Relaxed structures: Zn0.1875Cd0.8125Se/Cd0.6875Mg0.3125S0.75Te0.25 on InP(001)

Each layer is strained to the substrate's lattice, and an alloy is one quasirandom cell.

A superlattice of the two layers (Cd38Mg6S18Se24Te6Zn4), relaxed in r2SCAN:
96
Lattice="8.3226 0 0 0 8.3226 0 0 0 36.8719" pbc="T T T"
Cd 0.054 4.159 0.687
Zn 0.042 8.304 0.715
Cd 4.103 4.193 0.798
Cd 4.113 8.284 0.824
Se 6.382 8.308 2.18
Se 6.278 4.167 2.268
Se 1.927 8.308 2.281
Se 2.035 4.167 2.388
Cd 6.329 2.05 3.827
Cd 6.336 6.266 3.85
Cd 1.992 2.041 3.916
Cd 1.984 6.274 3.939
Se 4.183 2.072 5.348
Se 4.182 6.247 5.357
Se 8.294 2.083 5.605
Se 8.293 6.244 5.628
Cd 4.158 0.002 6.948
Cd 4.157 4.157 6.947
Zn 8.304 0.012 6.95
Zn 8.306 4.157 6.963
Se 1.959 0.005 8.39
Se 6.345 0.005 8.4
Se 1.957 4.161 8.417
Se 6.348 4.161 8.424
Cd 2.004 2.068 10.022
Cd 6.306 2.07 10.016
Cd 1.999 6.26 10.018
Cd 6.311 6.258 10.012
Se 4.161 2.083 11.526
Se 4.161 6.243 11.519
Se 8.31 1.982 11.717
Se 8.31 6.355 11.72
Cd 4.189 4.165 13.127
Cd 4.193 8.322 13.135
Zn 8.299 0.011 13.169
Cd 8.293 4.166 13.184
Se 1.981 0.008 14.578
Se 6.351 0.005 14.665
Se 2.098 4.161 14.707
Se 6.223 4.163 14.793
Cd 2.054 2.041 16.242
Cd 2.053 6.29 16.226
Cd 6.274 2.044 16.357
Cd 6.281 6.286 16.351
Se 4.116 2.043 17.868
Se 0.056 2.099 17.949
Se 0.063 6.222 17.936
Se 4.117 6.284 17.851
Mg 0.218 4.169 19.425
Cd 4.072 4.17 19.428
Cd 0.128 8.317 19.539
Cd 4.007 8.316 19.516
S 2.063 4.177 20.995
Te 6.326 4.191 21.025
S 2.079 8.311 21.166
Te 6.219 8.306 21.174
Cd 2.067 2.147 22.533
Cd 2.087 6.177 22.581
Cd 6.246 2.145 22.881
Cd 6.228 6.187 22.954
S 4.058 2.201 24.139
S 0.096 2.137 24.164
S 4.048 6.138 24.243
S 0.105 6.187 24.211
Cd 4.041 0.051 25.479
Cd 0.152 0.016 25.555
Mg 4.133 4.117 25.646
Cd 0.015 4.145 25.741
S 2.124 0.11 27.138
S 2.172 4.06 27.08
S 6.144 4.103 27.099
Te 6.228 0.042 27.172
Cd 2.188 6.237 28.384
Mg 2.105 2.111 28.551
Mg 6.037 6.035 28.57
Mg 6.245 2.284 28.759
S 4.102 2.145 29.982
S 0.088 2.177 29.98
S 4.123 6.185 30.04
Te 0.002 6.131 30.063
Cd 4.035 0.018 31.395
Cd 0.119 0.15 31.529
Cd 4.032 4.147 31.582
Mg 0.25 3.935 31.651
S 2.116 0.03 33.09
Te 6.194 0.043 33.127
S 2.075 4.115 33.212
Te 6.312 4.131 33.174
Cd 2.052 6.286 34.584
Cd 2.099 2.017 34.677
Cd 6.263 6.271 34.923
Cd 6.227 2.065 35.006
S 4.068 6.244 36.177
S 0.089 1.938 36.283
S 4.066 2.071 36.28
S 0.093 6.366 36.254
